Relaxed structures: P63mc MoN(10-10) on F-43m BeS(110)

3 cells of MoN(10-10) on 6 of BeS(110), with [1-210] along [1-1-2]; the film is strained by +3.9% and −0.4% in the plane and −1.2% along its normal. The learned potential PET-MAD placed the film on the substrate, for up to three pairs of terminations. DFT then relaxed up to 6 Å on each side of the interface, with the rest of the substrate held and the rest of the film rigid, and the same atoms of each slab alone.

The interface (66 Be, 72 Mo, 72 N and 66 S atoms), relaxed in r2SCAN+rVV10:
276
Lattice="3.4399 4.8647 0 -13.7595 9.7294 0 0 0 46.08" pbc="T T F"
S -1.722 3.59 6.843
S 1.717 3.59 6.843
S -8.602 8.455 6.843
S -5.162 8.455 6.843
S -1.722 8.455 6.843
S -8.602 13.319 6.843
Be -3.442 4.526 7.334
Be -0.002 4.526 7.334
Be -10.322 9.39 7.334
Be -6.882 9.39 7.334
Be -3.442 9.39 7.334
Be -10.322 14.255 7.334
Be -1.718 2.434 8.593
Be 1.722 2.434 8.593
Be -8.598 7.299 8.593
Be -5.158 7.299 8.593
Be -1.718 7.299 8.593
Be -8.597 12.164 8.593
S 0.002 1.22 8.651
S -6.878 6.085 8.651
S -3.438 6.085 8.651
S 0.002 6.085 8.651
S -10.318 10.949 8.651
S -6.878 10.949 8.651
S -1.719 3.641 10.349
S 1.72 3.641 10.349
S -8.599 8.506 10.349
S -5.159 8.506 10.349
S -1.719 8.506 10.349
S -8.599 13.371 10.349
Be -3.439 4.861 10.379
Be 0.001 4.861 10.379
Be -10.319 9.726 10.379
Be -6.879 9.726 10.379
Be -3.439 9.726 10.379
Be -10.319 14.591 10.379
S 0 1.216 12.072
Be -1.72 2.432 12.072
Be 1.72 2.432 12.072
S -6.88 6.081 12.072
S -3.44 6.081 12.072
S 0 6.081 12.072
Be -8.6 7.297 12.072
Be -5.16 7.297 12.072
Be -1.72 7.297 12.072
S -10.32 10.946 12.072
S -6.88 10.946 12.072
Be -8.6 12.162 12.072
Be 0 0 13.792
S -5.16 3.649 13.792
S -1.72 3.648 13.792
S 1.72 3.649 13.792
Be -6.88 4.865 13.792
Be -3.44 4.865 13.792
Be 0 4.865 13.792
S -12.04 8.513 13.792
S -8.6 8.513 13.792
S -5.16 8.513 13.792
Be -10.32 9.729 13.792
Be -6.88 9.729 13.792
S 0 1.216 15.512
Be -1.72 2.432 15.512
Be 1.72 2.432 15.512
S -6.88 6.081 15.512
S -3.44 6.081 15.512
S 0 6.081 15.512
Be -8.6 7.297 15.512
Be -5.16 7.297 15.512
Be -1.72 7.297 15.512
S -10.32 10.946 15.512
S -6.88 10.946 15.512
Be -8.6 12.162 15.512
Be 0 0 17.232
S -5.16 3.648 17.232
S -1.72 3.648 17.232
S 1.72 3.649 17.232
Be -6.88 4.865 17.232
Be -3.44 4.865 17.232
Be 0 4.865 17.232
S -12.04 8.513 17.232
S -8.6 8.513 17.232
S -5.16 8.513 17.232
Be -10.32 9.729 17.232
Be -6.88 9.729 17.232
S 0 1.216 18.952
Be -1.72 2.432 18.952
Be 1.72 2.432 18.952
S -6.88 6.081 18.952
S -3.44 6.081 18.952
S 0 6.081 18.952
Be -8.6 7.297 18.952
Be -5.16 7.297 18.952
Be -1.72 7.297 18.952
S -10.32 10.946 18.952
S -6.88 10.946 18.952
Be -8.6 12.162 18.952
S -1.782 3.645 20.616
Be -3.5 4.839 20.649
Be -0.018 4.792 20.65
S 1.726 3.596 20.66
Be -6.849 4.869 20.69
Be 3.4 4.865 20.66
S -8.554 8.528 20.686
S -1.74 8.45 20.68
S -12.033 8.592 20.692
S -5.161 8.57 20.668
Be -10.256 9.75 20.694
Be -6.879 9.799 20.7
Be -1.866 2.325 22.229
S -0.111 1.264 22.311
Be -1.721 7.073 22.313
Be -12.021 12.047 22.333
S -0.026 5.882 22.404
S -3.533 6.038 22.385
S -6.773 6.096 22.416
Be -8.503 7.278 22.389
Be -5.142 7.355 22.377
S -10.211 10.971 22.442
S -6.922 11.17 22.419
Be -8.655 12.4 22.466
S -1.941 3.594 23.836
Be -3.589 4.644 23.937
S -5.1 8.844 23.892
Be -6.791 9.835 23.948
S 1.698 3.399 24.049
S -1.705 8.138 24.034
Be -0.083 4.386 24.118
Be -6.613 4.756 24.126
S -8.304 8.453 24.087
Be -0.636 0.469 24.215
Be -9.542 10.087 24.217
S -12.549 9.097 24.355
N -1.371 1.337 25.581
N -9.251 10.612 25.701
N -0.045 4.252 25.79
N -6.337 4.982 25.753
N -4.483 7.17 25.873
N -10.715 7.959 25.87
Mo -1.989 3.467 26.329
Mo -11.217 9.906 26.421
Mo 0.42 2.117 26.491
Mo 1.964 4.255 26.514
Mo -4.101 5.36 26.547
Mo -0.038 6.157 26.537
Mo -2.55 7.655 26.503
Mo -4.808 9.157 26.455
Mo -9.306 12.629 26.479
Mo -6.433 6.856 26.586
Mo -8.854 8.548 26.59
Mo -7.102 10.977 26.551
N -8.544 6.456 27.046
N -3.983 3.28 27.065
N -2.113 5.615 27.13
N -6.812 8.895 27.065
N -11.325 12.018 27.14
N -13.197 9.741 27.16
N -0.833 2.882 28.013
N 1.013 5.252 28.062
N -5.414 6.107 28.138
N -3.587 8.483 28.067
N -10.006 9.369 28.121
N -8.253 11.688 28.101
Mo 1.19 3.143 28.748
Mo -12.03 8.836 28.749
Mo -0.419 0.896 28.847
Mo -2.807 2.38 28.763
Mo -7.427 5.597 28.761
Mo -3.358 6.417 28.761
Mo -5.592 8.184 28.848
Mo -7.983 9.654 28.787
Mo -5.018 4.111 28.862
Mo -0.977 4.968 28.888
Mo -9.627 7.335 28.851
Mo -10.179 11.415 28.899
N -2.996 4.433 29.63
N -1.368 6.93 29.634
N -7.604 7.652 29.627
N -5.975 10.163 29.648
N -12.196 10.909 29.64
N -10.579 13.422 29.637
N -1.729 1.682 30.489
N 0.17 3.965 30.488
N -6.312 4.916 30.497
N -4.415 7.232 30.483
N -10.892 8.14 30.482
N -8.993 10.463 30.525
Mo 0.288 1.86 31.286
Mo -1.815 3.762 31.319
Mo 2.169 4.587 31.32
Mo -4.298 5.103 31.286
Mo -0.308 5.941 31.295
Mo -6.402 7.005 31.319
Mo -2.418 7.83 31.32
Mo -8.885 8.346 31.286
Mo -4.895 9.184 31.295
Mo -10.988 10.248 31.319
Mo -7.004 11.073 31.32
Mo -9.481 12.427 31.295
N -3.814 3.139 32.092
N -2.341 5.752 32.09
N -8.4 6.382 32.092
N -6.928 8.995 32.09
N -12.987 9.625 32.092
N -11.514 12.238 32.09
N -0.72 2.809 32.972
N 0.888 5.313 32.981
N -5.306 6.053 32.972
N -3.699 8.556 32.981
N -9.893 9.296 32.972
N -8.285 11.8 32.981
Mo -0.513 0.711 33.632
Mo -5.099 3.954 33.632
Mo -1.169 4.812 33.629
Mo -9.686 7.197 33.632
Mo -5.755 8.055 33.629
Mo -10.342 11.298 33.629
Mo -2.689 2.494 33.878
Mo 1.24 3.357 33.881
Mo -7.276 5.738 33.878
Mo -3.346 6.6 33.881
Mo -11.862 8.981 33.878
Mo -7.933 9.844 33.881
N -3.131 4.502 34.559
N -1.298 6.856 34.56
N -7.717 7.746 34.559
N -5.884 10.099 34.56
N -12.304 10.989 34.559
N -10.471 13.342 34.56
N -1.532 1.56 35.431
N -0.02 4.139 35.434
N -6.119 4.803 35.431
N -4.607 7.382 35.434
N -10.706 8.046 35.431
N -9.193 10.625 35.434
Mo -1.988 3.548 36.204
Mo 2.009 4.371 36.202
Mo -6.575 6.791 36.204
Mo -2.578 7.614 36.202
Mo -11.161 10.034 36.204
Mo -7.164 10.858 36.202
Mo 0.401 2.163 36.251
Mo -4.185 5.407 36.251
Mo -0.094 6.163 36.254
Mo -8.772 8.65 36.251
Mo -4.681 9.406 36.254
Mo -9.267 12.649 36.254
N -4.017 3.311 36.965
N -2.124 5.622 36.966
N -8.604 6.554 36.965
N -6.71 8.865 36.966
N -13.19 9.797 36.965
N -11.297 12.108 36.966
N -0.801 2.887 38.061
N 0.989 5.272 38.059
N -5.387 6.13 38.061
N -3.597 8.515 38.059
N -9.974 9.373 38.061
N -8.184 11.759 38.059
Mo -2.859 2.438 38.479
Mo 1.254 3.18 38.475
Mo -7.446 5.681 38.479
Mo -3.333 6.423 38.475
Mo -12.032 8.925 38.479
Mo -7.919 9.666 38.475
Mo -0.305 0.854 38.593
Mo -4.892 4.097 38.593
Mo -1.094 5.054 38.592
Mo -9.478 7.34 38.593
Mo -5.681 8.297 38.592
Mo -10.267 11.54 38.592
N -3 4.47 39.255
N -1.373 6.965 39.255
N -7.587 7.713 39.255
N -5.959 10.209 39.255
N -12.173 10.957 39.255
N -10.546 13.452 39.255

The strained slab of P63mc MoN(10-10) alone (72 Mo and 72 N atoms), relaxed in r2SCAN+rVV10:
144
Lattice="3.4399 4.8647 0 -13.7595 9.7294 0 0 0 26.88" pbc="T T F"
N -1.492 1.404 6.696
N 0.167 3.88 6.696
N -6.079 4.647 6.696
N -4.42 7.123 6.696
N -10.665 7.891 6.696
N -9.006 10.366 6.697
Mo 0.524 1.972 7.439
Mo -1.881 3.238 7.411
Mo 2.023 4.123 7.409
Mo -4.062 5.215 7.439
Mo 0.031 5.972 7.438
Mo -6.468 6.481 7.411
Mo -2.563 7.366 7.409
Mo -8.649 8.459 7.439
Mo -4.556 9.216 7.438
Mo -11.054 9.724 7.411
Mo -7.149 10.609 7.409
Mo -9.142 12.459 7.438
N -3.906 3.093 7.99
N -2.023 5.41 7.989
N -8.493 6.336 7.99
N -6.61 8.653 7.989
N -13.079 9.579 7.99
N -11.196 11.896 7.989
N -0.684 2.716 8.999
N 1.133 5.08 8.998
N -5.27 5.959 8.999
N -3.453 8.323 8.998
N -9.857 9.202 8.999
N -8.04 11.566 8.998
Mo -2.705 2.207 9.673
Mo 1.329 3.006 9.671
Mo -7.291 5.45 9.673
Mo -3.257 6.25 9.671
Mo -11.878 8.693 9.673
Mo -7.844 9.493 9.671
Mo -0.298 0.708 9.783
Mo -4.885 3.951 9.783
Mo -0.886 4.775 9.783
Mo -9.471 7.195 9.783
Mo -5.473 8.018 9.783
Mo -10.059 11.261 9.783
N -2.883 4.267 10.541
N -1.256 6.767 10.545
N -7.469 7.511 10.541
N -5.842 10.01 10.545
N -12.056 10.754 10.541
N -10.429 13.253 10.545
N -1.617 1.51 11.409
N 0.309 3.797 11.406
N -6.204 4.754 11.409
N -4.278 7.04 11.406
N -10.79 7.997 11.409
N -8.864 10.283 11.406
Mo 0.411 1.687 12.194
Mo -1.693 3.588 12.227
Mo 2.291 4.414 12.228
Mo -4.176 4.93 12.194
Mo -0.186 5.768 12.203
Mo -6.279 6.832 12.227
Mo -2.295 7.657 12.228
Mo -8.762 8.173 12.194
Mo -4.772 9.011 12.203
Mo -10.866 10.075 12.227
Mo -6.882 10.9 12.228
Mo -9.359 12.254 12.203
N -3.691 2.966 13
N -2.219 5.579 12.998
N -8.278 6.209 13
N -6.805 8.822 12.998
N -12.864 9.452 13
N -11.392 12.065 12.998
N -0.597 2.636 13.879
N 1.01 5.14 13.888
N -5.184 5.879 13.879
N -3.576 8.383 13.888
N -9.77 9.122 13.879
N -8.163 11.626 13.888
Mo -0.39 0.538 14.539
Mo -4.977 3.781 14.539
Mo -1.046 4.638 14.536
Mo -9.563 7.024 14.539
Mo -5.633 7.882 14.536
Mo -10.219 11.125 14.536
Mo -2.567 2.321 14.785
Mo 1.363 3.184 14.789
Mo -7.153 5.564 14.785
Mo -3.224 6.427 14.789
Mo -11.74 8.807 14.785
Mo -7.81 9.67 14.789
N -3.008 4.329 15.466
N -1.175 6.683 15.467
N -7.595 7.572 15.466
N -5.762 9.926 15.467
N -12.181 10.816 15.466
N -10.348 13.169 15.467
N -1.41 1.387 16.338
N 0.102 3.966 16.341
N -5.996 4.63 16.338
N -4.484 7.209 16.341
N -10.583 7.873 16.338
N -9.071 10.452 16.341
Mo -1.866 3.375 17.111
Mo 2.131 4.198 17.11
Mo -6.452 6.618 17.111
Mo -2.455 7.441 17.11
Mo -11.039 9.861 17.111
Mo -7.042 10.684 17.11
Mo 0.524 1.99 17.158
Mo -4.063 5.233 17.158
Mo 0.028 5.989 17.161
Mo -8.649 8.476 17.158
Mo -4.558 9.233 17.161
Mo -9.145 12.476 17.161
N -3.895 3.138 17.873
N -2.001 5.449 17.873
N -8.481 6.381 17.873
N -6.588 8.692 17.873
N -13.068 9.624 17.873
N -11.174 11.935 17.873
N -0.678 2.713 18.968
N 1.112 5.099 18.966
N -5.265 5.957 18.968
N -3.475 8.342 18.966
N -9.851 9.2 18.968
N -8.061 11.585 18.966
Mo -2.737 2.265 19.386
Mo 1.376 3.007 19.383
Mo -7.323 5.508 19.386
Mo -3.21 6.25 19.383
Mo -11.91 8.751 19.386
Mo -7.797 9.493 19.383
Mo -0.183 0.68 19.5
Mo -4.769 3.924 19.5
Mo -0.972 4.881 19.5
Mo -9.356 7.167 19.5
Mo -5.558 8.124 19.5
Mo -10.145 11.367 19.5
N -2.878 4.297 20.163
N -1.25 6.792 20.163
N -7.464 7.54 20.163
N -5.837 10.035 20.163
N -12.051 10.783 20.163
N -10.423 13.278 20.163

The interface (66 Be, 72 Mo, 72 N and 66 S atoms), relaxed in r2SCAN+rVV10:
276
Lattice="3.4399 4.8647 0 -13.7595 9.7294 0 0 0 46.08" pbc="T T F"
S -1.722 3.59 6.842
S 1.717 3.59 6.842
S -8.602 8.455 6.842
S -5.162 8.455 6.842
S -1.722 8.455 6.842
S -8.602 13.319 6.842
Be -3.442 4.526 7.334
Be -0.002 4.526 7.334
Be -10.322 9.39 7.334
Be -6.882 9.39 7.334
Be -3.442 9.39 7.334
Be -10.322 14.255 7.334
Be -1.718 2.434 8.592
Be 1.722 2.434 8.592
Be -8.598 7.299 8.592
Be -5.158 7.299 8.592
Be -1.718 7.299 8.592
Be -8.597 12.164 8.592
S 0.002 1.22 8.65
S -6.878 6.085 8.65
S -3.438 6.085 8.65
S 0.002 6.085 8.65
S -10.318 10.949 8.65
S -6.878 10.949 8.65
S -1.719 3.641 10.348
S 1.72 3.641 10.348
S -8.599 8.506 10.348
S -5.159 8.506 10.348
S -1.719 8.506 10.348
S -8.599 13.371 10.348
Be -3.439 4.861 10.379
Be 0.001 4.861 10.379
Be -10.319 9.726 10.379
Be -6.879 9.726 10.379
Be -3.439 9.726 10.379
Be -10.319 14.591 10.379
S 0 1.216 12.072
Be -1.72 2.432 12.072
Be 1.72 2.432 12.072
S -6.88 6.081 12.072
S -3.44 6.081 12.072
S 0 6.081 12.072
Be -8.6 7.297 12.072
Be -5.16 7.297 12.072
Be -1.72 7.297 12.072
S -10.32 10.946 12.072
S -6.88 10.946 12.072
Be -8.6 12.162 12.072
Be 0 0 13.792
S -5.16 3.649 13.792
S -1.72 3.648 13.792
S 1.72 3.649 13.792
Be -6.88 4.865 13.792
Be -3.44 4.865 13.792
Be 0 4.865 13.792
S -12.04 8.513 13.792
S -8.6 8.513 13.792
S -5.16 8.513 13.792
Be -10.32 9.729 13.792
Be -6.88 9.729 13.792
S 0 1.216 15.512
Be -1.72 2.432 15.512
Be 1.72 2.432 15.512
S -6.88 6.081 15.512
S -3.44 6.081 15.512
S 0 6.081 15.512
Be -8.6 7.297 15.512
Be -5.16 7.297 15.512
Be -1.72 7.297 15.512
S -10.32 10.946 15.512
S -6.88 10.946 15.512
Be -8.6 12.162 15.512
Be 0 0 17.232
S -5.16 3.648 17.232
S -1.72 3.648 17.232
S 1.72 3.649 17.232
Be -6.88 4.865 17.232
Be -3.44 4.865 17.232
Be 0 4.865 17.232
S -12.04 8.513 17.232
S -8.6 8.513 17.232
S -5.16 8.513 17.232
Be -10.32 9.729 17.232
Be -6.88 9.729 17.232
S 0 1.216 18.952
Be -1.72 2.432 18.952
Be 1.72 2.432 18.952
S -6.88 6.081 18.952
S -3.44 6.081 18.952
S 0 6.081 18.952
Be -8.6 7.297 18.952
Be -5.16 7.297 18.952
Be -1.72 7.297 18.952
S -10.32 10.946 18.952
S -6.88 10.946 18.952
Be -8.6 12.162 18.952
S -8.66 13.378 20.609
S 1.702 3.59 20.677
S -5.114 3.665 20.687
S -1.72 3.704 20.659
Be 3.383 4.844 20.656
Be -6.812 4.887 20.695
Be -3.436 4.938 20.709
Be 0.028 4.868 20.686
S -8.588 8.467 20.652
S -5.145 8.59 20.688
Be -10.335 9.66 20.652
Be -6.911 9.729 20.658
Be -8.738 12.052 22.212
Be -8.58 7.191 22.327
S -6.984 10.996 22.303
Be -12.042 11.945 22.309
S -0.088 1.179 22.397
Be -1.701 2.492 22.367
S -6.772 6.107 22.447
S 0.103 6.097 22.406
S -3.47 6.299 22.434
Be -1.62 7.286 22.393
S -10.346 10.759 22.406
Be -5.206 7.521 22.452
S -8.811 13.328 23.807
S -1.653 3.952 23.892
S 1.742 3.307 24.021
Be -3.319 5.003 24.03
S -8.621 8.296 24.025
Be -10.449 14.387 23.97
S -4.837 3.589 24.095
Be 0.253 4.766 24.106
Be -10.406 9.259 24.124
Be -6.075 5.223 24.216
Be -7.519 10.195 24.199
S -5.684 9.095 24.367
N -8.257 11.064 25.564
N 0.539 5.007 25.739
N -5.795 5.738 25.702
N -10.384 9.091 25.808
N -0.962 2.32 25.919
N -3.848 7.972 25.865
Mo -8.908 13.145 26.253
Mo 0.891 2.87 26.408
Mo -4.332 9.896 26.41
Mo -2.882 2.062 26.516
Mo -1.384 4.347 26.484
Mo -3.581 6.187 26.473
Mo -5.876 7.729 26.509
Mo -8.379 9.111 26.503
Mo -10.394 10.987 26.546
Mo -6.502 11.825 26.51
Mo 2.715 5.244 26.577
Mo -1.964 8.533 26.595
N -3.384 4.052 27.125
N -1.612 6.473 27.114
N -7.913 7.141 27.123
N -12.483 10.483 27.118
N -6.316 9.715 27.164
N -10.837 12.964 27.157
N -7.751 12.612 28.022
N -0.114 3.622 28.076
N 1.429 6.12 28.146
N -4.777 6.776 28.098
N -3.141 9.37 28.116
N -9.285 10.107 28.078
Mo 0.053 1.5 28.791
Mo -2.147 3.332 28.812
Mo 1.905 4.148 28.845
Mo -0.566 5.555 28.829
Mo -2.71 7.356 28.825
Mo -9.135 7.998 28.765
Mo -5.163 8.806 28.777
Mo -7.276 10.655 28.831
Mo -4.579 4.722 28.871
Mo -6.718 6.575 28.858
Mo -11.284 9.862 28.852
Mo -9.727 12.052 28.855
N -2.604 5.329 29.648
N -0.667 7.606 29.638
N -7.173 8.586 29.636
N -5.267 10.88 29.64
N -11.756 11.831 29.638
N -9.828 14.126 29.641
N -1.01 2.4 30.512
N 0.615 4.888 30.527
N -5.591 5.637 30.547
N -3.974 8.116 30.5
N -10.188 8.868 30.496
N -8.546 11.38 30.519
Mo -1.432 4.405 31.193
Mo 2.653 5.154 31.19
Mo -6.018 7.648 31.193
Mo -1.933 8.397 31.19
Mo -10.605 10.891 31.193
Mo -6.52 11.64 31.19
Mo 0.976 2.948 31.439
Mo -3.611 6.191 31.439
Mo 0.479 6.94 31.443
Mo -8.198 9.434 31.439
Mo -4.107 10.183 31.443
Mo -8.694 13.427 31.443
N -3.403 4.079 32.098
N -1.573 6.446 32.112
N -7.99 7.322 32.098
N -6.16 9.69 32.112
N -12.576 10.565 32.098
N -10.746 12.933 32.112
N -0.326 3.736 32.986
N 1.646 6 32.982
N -4.913 6.979 32.986
N -2.941 9.243 32.982
N -9.499 10.223 32.986
N -7.527 12.486 32.982
Mo 0.159 1.762 33.787
Mo -2.335 3.111 33.754
Mo 1.711 3.909 33.763
Mo -4.427 5.005 33.787
Mo -0.391 5.793 33.788
Mo -6.921 6.354 33.754
Mo -2.875 7.152 33.763
Mo -9.014 8.248 33.787
Mo -4.977 9.036 33.788
Mo -11.508 9.598 33.754
Mo -7.462 10.396 33.763
Mo -9.564 12.279 33.788
N -2.402 5.188 34.578
N -0.888 7.767 34.58
N -6.989 8.431 34.578
N -5.474 11.01 34.58
N -11.575 11.675 34.578
N -10.061 14.253 34.58
N -1.124 2.463 35.443
N 0.702 4.82 35.447
N -5.711 5.706 35.443
N -3.885 8.063 35.447
N -10.297 8.949 35.443
N -8.471 11.306 35.447
Mo 0.882 2.756 36.185
Mo -3.705 5.999 36.185
Mo 0.309 6.811 36.188
Mo -8.291 9.242 36.185
Mo -4.278 10.054 36.188
Mo -8.864 13.297 36.188
Mo -1.267 4.49 36.309
Mo 2.659 5.364 36.311
Mo -5.853 7.733 36.309
Mo -1.927 8.608 36.311
Mo -10.44 10.976 36.309
Mo -6.514 11.851 36.311
N -3.311 4.008 36.977
N -1.702 6.521 36.978
N -7.897 7.251 36.977
N -6.288 9.764 36.978
N -12.484 10.494 36.977
N -10.875 13.007 36.978
N 1.473 6.127 38.049
N -3.113 9.37 38.049
N -7.7 12.614 38.049
N -0.15 3.625 38.053
N -4.737 6.868 38.053
N -9.323 10.111 38.053
Mo 0.098 1.507 38.527
Mo -4.488 4.75 38.527
Mo -0.607 5.657 38.524
Mo -9.075 7.993 38.527
Mo -5.193 8.9 38.524
Mo -9.78 12.143 38.524
Mo -2.22 3.423 38.566
Mo 1.968 4.105 38.567
Mo -6.807 6.666 38.566
Mo -2.619 7.348 38.567
Mo -11.393 9.909 38.566
Mo -7.205 10.591 38.567
N -2.549 5.332 39.264
N -0.706 7.676 39.266
N -7.135 8.575 39.264
N -5.292 10.919 39.266
N -11.722 11.818 39.264
N -9.879 14.162 39.266

The strained slab of P63mc MoN(10-10) alone (72 Mo and 72 N atoms), relaxed in r2SCAN+rVV10:
144
Lattice="3.4399 4.8647 0 -13.7595 9.7294 0 0 0 26.88" pbc="T T F"
N -0.994 2.251 6.704
N 0.811 4.623 6.704
N -5.58 5.495 6.704
N -3.776 7.867 6.704
N -10.167 8.738 6.704
N -8.362 11.11 6.703
Mo 0.86 2.512 7.376
Mo -3.727 5.755 7.376
Mo 0.44 6.459 7.376
Mo -8.313 8.998 7.376
Mo -4.146 9.702 7.376
Mo -8.733 12.945 7.376
Mo -1.153 4.313 7.457
Mo 2.808 5.16 7.457
Mo -5.739 7.556 7.457
Mo -1.779 8.403 7.457
Mo -10.326 10.799 7.457
Mo -6.365 11.647 7.457
N -3.182 3.789 8
N -1.597 6.316 7.998
N -7.768 7.032 8
N -6.183 9.559 7.998
N -12.355 10.275 8
N -10.77 12.802 7.998
N 0.044 3.464 9.006
N 1.608 6.008 9.006
N -4.543 6.707 9.006
N -2.978 9.251 9.006
N -9.129 9.951 9.006
N -7.565 12.495 9.006
Mo 0.203 1.388 9.679
Mo -4.384 4.631 9.679
Mo -0.402 5.463 9.678
Mo -8.97 7.874 9.679
Mo -4.989 8.706 9.678
Mo -9.575 11.949 9.678
Mo -1.988 3.201 9.758
Mo 2.037 4.002 9.756
Mo -6.575 6.444 9.758
Mo -2.549 7.245 9.756
Mo -11.161 9.687 9.758
Mo -7.136 10.488 9.756
N -2.427 5.205 10.54
N -0.516 7.499 10.539
N -7.013 8.448 10.54
N -5.103 10.742 10.539
N -11.6 11.691 10.54
N -9.689 13.985 10.539
N -0.866 2.211 11.417
N 0.731 4.729 11.416
N -5.453 5.454 11.417
N -3.855 7.972 11.416
N -10.039 8.697 11.417
N -8.442 11.215 11.416
Mo -1.308 4.227 12.093
Mo 2.777 4.976 12.091
Mo -5.894 7.471 12.093
Mo -1.809 8.219 12.091
Mo -10.481 10.714 12.093
Mo -6.396 11.462 12.091
Mo 1.099 2.77 12.34
Mo -3.487 6.013 12.34
Mo 0.603 6.763 12.343
Mo -8.074 9.257 12.34
Mo -3.984 10.006 12.343
Mo -8.57 13.249 12.343
N -3.28 3.901 12.998
N -1.45 6.269 13.012
N -7.866 7.144 12.998
N -6.036 9.512 13.012
N -12.453 10.387 12.998
N -10.623 12.755 13.012
N -0.202 3.559 13.887
N 1.769 5.822 13.882
N -4.789 6.802 13.887
N -2.817 9.065 13.882
N -9.375 10.045 13.887
N -7.404 12.308 13.882
Mo 0.283 1.584 14.687
Mo -2.211 2.934 14.654
Mo 1.835 3.732 14.663
Mo -4.304 4.827 14.687
Mo -0.267 5.615 14.688
Mo -6.798 6.177 14.654
Mo -2.751 6.975 14.663
Mo -8.89 8.07 14.687
Mo -4.854 8.858 14.688
Mo -11.384 9.42 14.654
Mo -7.338 10.218 14.663
Mo -9.44 12.102 14.688
N -2.279 5.011 15.478
N -0.764 7.589 15.481
N -6.865 8.254 15.478
N -5.351 10.833 15.481
N -11.452 11.497 15.478
N -9.937 14.076 15.481
N -1 2.285 16.343
N 0.826 4.642 16.348
N -5.587 5.528 16.343
N -3.761 7.885 16.348
N -10.173 8.771 16.343
N -8.347 11.128 16.348
Mo 1.006 2.578 17.086
Mo -3.581 5.821 17.086
Mo 0.433 6.633 17.088
Mo -8.167 9.065 17.086
Mo -4.154 9.876 17.088
Mo -8.74 13.119 17.088
Mo -1.143 4.312 17.21
Mo 2.783 5.187 17.211
Mo -5.729 7.555 17.21
Mo -1.803 8.43 17.211
Mo -10.316 10.798 17.21
Mo -6.39 11.673 17.211
N -3.187 3.83 17.877
N -1.578 6.343 17.878
N -7.773 7.074 17.877
N -6.165 9.586 17.878
N -12.36 10.317 17.877
N -10.751 12.829 17.878
N 1.597 5.95 18.95
N -2.989 9.193 18.95
N -7.576 12.436 18.95
N -0.026 3.448 18.953
N -4.613 6.691 18.953
N -9.199 9.934 18.953
Mo 0.222 1.329 19.428
Mo -4.365 4.572 19.428
Mo -0.483 5.479 19.424
Mo -8.951 7.816 19.428
Mo -5.07 8.722 19.424
Mo -9.656 11.966 19.424
Mo -2.097 3.245 19.467
Mo 2.092 3.927 19.468
Mo -6.683 6.489 19.467
Mo -2.495 7.171 19.468
Mo -11.27 9.732 19.467
Mo -7.081 10.414 19.468
N -2.425 5.154 20.164
N -0.582 7.499 20.166
N -7.012 8.397 20.164
N -5.168 10.742 20.166
N -11.598 11.64 20.164
N -9.755 13.985 20.166
